Relaxed structures from a DFT study of interstitial C at the Σ5 (310)[001] symmetric tilt grain boundary in θ-CuAl2

They can include metastable forms and reference structures, such as a clean host or a free molecule. Learned potentials proposed many of the starting structures, and made any amorphous part.

A slab (Al112CCu56), relaxed in r2SCAN with the first 28 atoms held:
169
Lattice="9.5995 0 0 -2.3999 9.4891 0 0 0 38.23" pbc="T T F"
Cu -1.171 4.779 16.171
Cu 1.175 4.779 16.171
Cu 3.628 4.779 16.171
Cu 5.974 4.779 16.171
Al 2.402 2.585 16.505
Al 7.201 2.585 16.505
Al 0.002 8.845 16.641
Al 4.801 8.845 16.641
Al 0.002 6.408 18.136
Al 4.801 6.408 18.136
Cu 1.198 1.093 18.152
Cu 3.605 1.093 18.152
Cu 5.998 1.093 18.152
Cu 8.405 1.093 18.152
Al 0.002 3.423 18.158
Al 4.801 3.423 18.158
Al 2.402 5.254 18.166
Al 7.201 5.254 18.166
Al 2.402 8.339 18.163
Al 7.201 8.339 18.163
Al 0.002 8.835 19.67
Al 4.801 8.835 19.67
Al 2.402 2.576 19.808
Al 7.201 2.576 19.808
Cu -1.171 4.767 20.154
Cu 1.176 4.767 20.154
Cu 3.628 4.767 20.154
Cu 5.975 4.767 20.154
Al 2.418 0.14 6.517
Al 7.217 0.145 6.517
Al 0.02 6.917 6.589
Al 4.822 6.919 6.59
Cu 1.209 4.75 6.792
Cu -1.171 4.751 6.794
Cu 3.629 4.752 6.793
Cu 6.009 4.75 6.791
Al 2.42 8.764 7.138
Al 7.217 8.764 7.138
Al 0.016 2.619 7.186
Al 4.817 2.619 7.184
Al 2.416 3.215 8.348
Al 7.215 3.215 8.35
Al 2.42 6.344 8.288
Al 7.22 6.345 8.288
Cu 1.22 0.979 8.627
Cu 3.61 0.979 8.626
Cu 6.019 0.98 8.628
Cu 8.41 0.979 8.627
Al 0.023 5.066 9.024
Al 4.823 5.066 9.023
Al 0.016 8.247 8.975
Al 4.816 8.249 8.976
Al 0.008 2.604 10.167
Al 4.808 2.604 10.167
Al 2.416 8.931 10.276
Al 7.215 8.932 10.276
Cu -1.185 6.699 10.548
Cu 1.222 6.7 10.548
Cu 3.615 6.698 10.546
Cu 6.022 6.699 10.549
Al 2.416 4.452 10.759
Al 7.216 4.452 10.76
Al 2.412 1.226 10.879
Al 7.211 1.226 10.879
Al 0.013 5.128 12.144
Al 4.811 5.128 12.142
Al 0.012 8.325 12.116
Al 4.811 8.326 12.114
Cu 1.209 2.885 12.399
Cu 3.605 2.886 12.404
Cu 6.008 2.886 12.4
Cu 8.405 2.886 12.404
Al 0.005 0.638 12.69
Al 4.806 0.638 12.689
Al 2.415 6.975 12.777
Al 7.215 6.975 12.779
Al 2.4 4.54 13.942
Al 7.202 4.539 13.943
Al 2.405 1.351 14.065
Al 7.205 1.351 14.065
Cu -1.192 8.602 14.368
Cu 1.202 8.6 14.37
Cu 3.608 8.602 14.368
Cu 6.002 8.599 14.369
Al 0.003 6.34 14.541
Al 4.802 6.339 14.539
Al 0.004 3.155 14.627
Al 4.805 3.156 14.627
Al 0.002 0.77 15.908
Al 4.801 0.77 15.908
Al 2.403 6.984 15.892
Al 7.202 6.985 15.894
Al 0.003 0.749 20.404
Al 4.797 0.755 20.407
Al 2.396 6.973 20.435
Al 7.202 6.975 20.434
Al 0.002 3.139 21.682
Al 4.804 3.142 21.685
Al 0 6.321 21.793
Al 4.796 6.327 21.781
Cu 3.601 8.592 21.947
Cu 5.994 8.586 21.949
Cu -1.198 8.584 21.965
Cu 1.193 8.586 21.953
Al 2.393 1.332 22.244
Al 7.193 1.332 22.252
Al 2.399 4.522 22.379
Al 7.199 4.53 22.385
Al 2.403 6.954 23.54
Al -0.006 0.619 23.632
Al 4.795 0.621 23.635
Al 7.207 6.958 23.559
Cu 1.196 2.853 23.901
Cu 3.598 2.859 23.895
Cu 6 2.866 23.914
Cu 8.395 2.864 23.904
Al -0.008 5.103 24.173
Al 4.805 5.111 24.17
Al 0.001 8.305 24.224
Al 4.799 8.322 24.201
Al 2.408 1.225 25.467
Al 7.185 1.232 25.465
Al 2.402 4.439 25.5
Al 7.201 4.423 25.559
Cu -1.193 6.668 25.818
Cu 1.196 6.669 25.792
Cu 3.603 6.695 25.758
Cu 6.009 6.69 25.788
Al 0.008 2.575 26.138
Al 4.784 2.594 26.146
Al 2.366 8.937 26.06
Al 7.229 8.931 26.055
Al 4.828 5.02 27.291
Al 4.791 8.318 27.298
Al 0.016 4.982 27.353
Al 0.004 8.212 27.471
Cu 1.22 0.966 27.747
Cu 3.585 0.972 27.741
Cu 8.398 0.973 27.68
Cu 5.976 1.018 27.752
Al 2.411 3.229 27.894
Al 7.173 3.204 27.998
Al 7.233 6.284 28.04
Al 2.382 6.359 27.986
Al 2.41 8.785 29.185
Al 7.205 8.754 29.175
Al -0.023 2.472 29.283
Al 4.728 2.51 29.465
Cu 3.643 4.821 29.462
Cu -1.166 4.668 29.647
Cu 1.24 4.666 29.614
Al 4.826 7.037 29.577
Cu 5.993 4.722 29.65
Al -0.005 6.911 29.849
Al 7.225 0.524 29.947
Al 2.367 0.811 30.139
Al 2.352 6.34 31.023
C 3.671 1.958 31.1
Al 7.185 3.063 31.187
Al 7.298 6.236 31.158
Cu 3.624 8.332 31.438
Cu -1.203 8.454 31.364
Cu 1.225 8.488 31.392
Al 2.823 3.644 31.525
Cu 5.996 8.269 31.452
Al -0.163 1.002 31.627
Al 0.134 3.679 31.724
Al 5.235 1.1 31.853
Al 4.766 5.768 31.919
